Relaxed structures: P-4m2 CdZnTe2(112) [zincblende (110)] on F-43m ZnTe(110)

1 cell of CdZnTe2(112) on 2 of ZnTe(110), with [1-10] along [001]; the film is strained by −2.9% and −3.8% in the plane and +3.0% along its normal. The learned potential PET-MAD placed the film on the substrate, for up to three pairs of terminations. DFT then relaxed up to 6 Å on each side of the interface, with the rest of the substrate held and the rest of the film rigid, and the same atoms of each slab alone.

The strained slab of P-4m2 CdZnTe2(112) [zincblende (110)] alone (10 Cd, 20 Te and 10 Zn atoms), relaxed in r2SCAN+rVV10:
40
Lattice="0 6.0853 0 -8.606 0 0 0 0 34.56" pbc="T T F"
Te -8.558 1.369 6.573
Te -4.443 1.103 6.811
Zn -6.47 2.507 7.508
Cd -2.234 2.563 7.511
Cd -0.065 0.071 9.05
Te -6.459 4.457 9.188
Zn -4.371 6.045 9.165
Te -2.282 4.495 9.442
Te -4.342 1.414 11.402
Te -0.176 1.364 11.594
Cd -6.582 3.042 11.582
Zn -2.239 2.96 11.586
Te -2.223 4.472 13.724
Cd -4.452 0.028 13.834
Zn -0.143 6.039 13.838
Te -6.673 4.467 13.95
Te -0.11 1.43 16.027
Zn -6.636 2.997 16.14
Cd -2.34 3.071 16.136
Te -4.56 1.424 16.253
Te -6.604 4.472 18.33
Cd -0.227 0.028 18.439
Zn -4.524 6.039 18.443
Te -2.448 4.467 18.556
Te -4.491 1.43 20.633
Zn -2.412 2.997 20.746
Cd -6.721 3.071 20.742
Te -0.336 1.424 20.858
Te -2.379 4.472 22.935
Cd -4.608 0.028 23.045
Zn -0.299 6.039 23.049
Te -6.827 4.463 23.185
Te -0.288 1.501 25.168
Te -4.705 1.457 25.42
Zn -6.794 3.039 25.435
Cd -2.506 3.186 25.469
Zn -4.699 5.582 27.09
Cd -0.333 5.644 27.088
Te -6.728 4.188 27.79
Te -2.609 4.42 27.987
